Relaxed point defects in Sc2Mo3O12 (Pbcn)

Each is one defect in a periodic cell, named by the atoms that it adds and removes. Nearby atoms may have rearranged, and its site needn't be the most stable one. Unless it was free, the lattice is the bulk crystal's, which may come from another functional.

One interstitial Na atom (Mo12NaO48Sc8, charge +1), relaxed in r2SCAN:
69
Lattice="0 9.5919 0 0 0 9.6859 13.2955 0 0" pbc="T T T"
O 10.15 3.112 0.11
O 9.839 7.94 0.067
Sc 1.526 2.401 0.287
Sc 5.088 7.192 0.308
O 7.029 7.94 0.649
O 12.954 3.168 0.754
O 8.535 0.776 0.947
O 11.401 5.581 0.902
Mo 8.59 8.61 1.107
O 7.461 3.609 1.191
Mo 11.372 3.842 1.15
O 12.535 8.372 1.179
O 1.233 0.816 1.652
O 5.486 5.633 1.673
O 2.391 3.394 1.994
O 4.44 8.349 1.969
Na 4.237 1.98 2.117
Mo 6.626 4.529 2.43
Mo 0.022 9.36 2.403
O 11.014 3.503 2.838
O 8.91 8.179 2.786
O 12.104 0.781 3.18
O 5.684 3.378 3.415
O 7.774 5.446 3.387
O 0.817 8.338 3.594
Mo 1.933 3.795 3.669
Mo 4.763 8.583 3.687
O 1.911 5.533 3.897
O 4.753 0.756 3.952
O 0.357 3.127 4.029
O 6.323 7.909 4.097
Sc 11.711 2.39 4.484
Sc 8.291 7.176 4.51
O 3.149 3.049 4.704
O 3.522 7.834 4.669
O 10.178 6.489 4.942
O 9.817 1.742 5.008
Sc 5.082 2.435 5.23
Sc 1.595 7.188 5.156
O 7.004 1.702 5.582
O 12.975 6.46 5.575
O 11.457 4.032 5.74
O 8.546 8.865 5.689
Mo 8.57 1.001 5.999
O 12.545 1.247 6.019
Mo 11.408 5.773 5.984
O 7.547 6.145 6.17
O 5.51 4.122 6.332
O 1.25 8.808 6.44
O 2.295 6.102 6.819
O 4.361 1.403 6.885
Mo 0.043 0.235 7.216
Mo 6.693 5.065 7.253
O 8.89 1.267 7.712
O 11.054 6.101 7.677
O 7.838 3.961 8.003
O 12.142 8.799 7.989
O 0.844 1.243 8.427
Mo 1.954 5.791 8.517
O 5.849 5.996 8.483
Mo 4.724 0.988 8.556
O 4.779 8.837 8.729
O 1.943 4.046 8.787
O 0.386 6.463 8.928
O 6.272 1.664 9.024
Sc 11.735 7.214 9.318
Sc 8.272 2.399 9.351
O 3.183 6.536 9.543
O 3.512 1.653 9.679

One interstitial Na atom (Mo12NaO48Sc8, charge -1), relaxed in r2SCAN:
69
Lattice="0 9.5919 0 0 0 9.6859 13.2955 0 0" pbc="T T T"
O 9.83 7.938 0.133
O 10.142 3.071 0.173
Sc 1.526 2.353 0.301
Sc 5.094 7.193 0.349
Na 4.067 4.105 0.384
O 12.953 3.149 0.744
O 7.035 7.813 0.775
O 8.421 0.747 0.888
O 11.396 5.577 0.916
O 7.477 3.592 1.194
Mo 11.379 3.829 1.179
O 12.532 8.382 1.172
Mo 8.567 8.601 1.177
O 1.221 0.828 1.679
O 5.386 5.489 1.669
O 2.41 3.526 1.891
O 4.363 8.215 2.016
Mo 6.694 4.551 2.447
Mo 0.01 9.36 2.412
O 11.059 3.52 2.887
O 8.911 8.323 2.891
O 12.081 0.759 3.205
O 7.861 5.618 3.22
O 5.954 3.466 3.618
Mo 1.974 3.795 3.605
O 0.813 8.32 3.588
Mo 4.721 8.58 3.704
O 4.744 0.738 3.912
O 1.852 5.528 3.892
O 0.428 3.037 3.975
O 6.298 7.928 4.121
Sc 11.763 2.384 4.494
Sc 8.252 7.208 4.534
O 3.229 3.133 4.65
O 3.501 7.85 4.746
O 9.843 1.761 4.992
O 10.087 6.386 5.006
Sc 1.574 7.177 5.142
Sc 5.088 2.363 5.176
O 7.034 1.624 5.582
O 12.903 6.529 5.558
O 11.553 4.012 5.776
O 8.623 8.836 5.764
Mo 8.618 0.991 6.003
O 12.55 1.231 6.032
Mo 11.39 5.752 6.013
O 7.38 6.135 6.112
O 5.491 3.967 6.471
O 1.23 8.755 6.477
O 4.411 1.257 6.804
O 2.228 6.057 6.782
Mo 0.018 0.194 7.236
Mo 6.671 5.011 7.271
O 8.943 1.305 7.706
O 11.046 6.07 7.713
O 7.932 4.003 7.975
O 12.089 8.765 7.985
Mo 4.742 1.014 8.528
O 0.815 1.185 8.467
Mo 1.903 5.782 8.494
O 5.813 5.862 8.573
O 1.929 4.02 8.787
O 6.276 1.801 8.913
O 4.819 8.863 8.861
O 0.362 6.477 8.986
Sc 8.26 2.413 9.34
Sc 11.701 7.205 9.351
O 3.518 1.842 9.545
O 3.236 6.395 9.519

One interstitial Na atom (Mo12NaO48Sc8, atomic moments summing to 0.9 μB), loosely relaxed in r2SCAN:
69
Lattice="0 9.5919 0 0 0 9.6859 13.2955 0 0" pbc="T T T"
O 9.833 7.934 0.141
O 10.14 3.072 0.172
Sc 1.523 2.349 0.305
Sc 5.093 7.206 0.347
Na 4.062 4.107 0.395
O 12.95 3.145 0.744
O 7.038 7.818 0.769
O 8.43 0.744 0.891
O 11.399 5.571 0.913
O 7.472 3.59 1.197
Mo 11.378 3.827 1.175
O 12.532 8.38 1.175
Mo 8.57 8.6 1.176
O 1.219 0.818 1.677
O 5.397 5.49 1.661
O 2.401 3.521 1.898
O 4.369 8.217 2.019
Mo 6.694 4.553 2.444
Mo 0.009 9.355 2.413
O 11.057 3.517 2.881
O 8.916 8.314 2.884
O 12.083 0.757 3.2
O 7.856 5.616 3.22
O 5.95 3.477 3.617
Mo 1.973 3.789 3.611
O 0.81 8.322 3.592
Mo 4.723 8.581 3.706
O 4.745 0.737 3.918
O 1.855 5.519 3.896
O 0.431 3.032 3.979
O 6.297 7.926 4.123
Sc 11.756 2.384 4.493
Sc 8.252 7.21 4.536
O 3.223 3.125 4.653
O 3.499 7.852 4.742
O 9.844 1.753 4.991
O 10.092 6.393 5.003
Sc 1.577 7.175 5.147
Sc 5.092 2.361 5.177
O 7.036 1.628 5.581
O 12.906 6.529 5.56
O 11.548 4.016 5.767
O 8.624 8.838 5.76
Mo 8.618 0.99 6.003
O 12.55 1.227 6.032
Mo 11.392 5.755 6.008
O 7.38 6.132 6.118
O 5.498 3.968 6.474
O 1.227 8.763 6.475
O 4.404 1.261 6.805
O 2.232 6.059 6.788
Mo 0.016 0.195 7.235
Mo 6.67 5.013 7.274
O 8.945 1.305 7.704
O 11.051 6.068 7.708
O 7.927 4.007 7.98
O 12.088 8.772 7.984
Mo 4.74 1.018 8.525
O 0.812 1.185 8.463
Mo 1.906 5.782 8.498
O 5.817 5.867 8.57
O 1.929 4.026 8.793
O 6.274 1.798 8.912
O 4.806 8.868 8.855
O 0.37 6.488 8.981
Sc 8.259 2.405 9.336
Sc 11.704 7.202 9.346
O 3.517 1.845 9.542
O 3.234 6.396 9.523
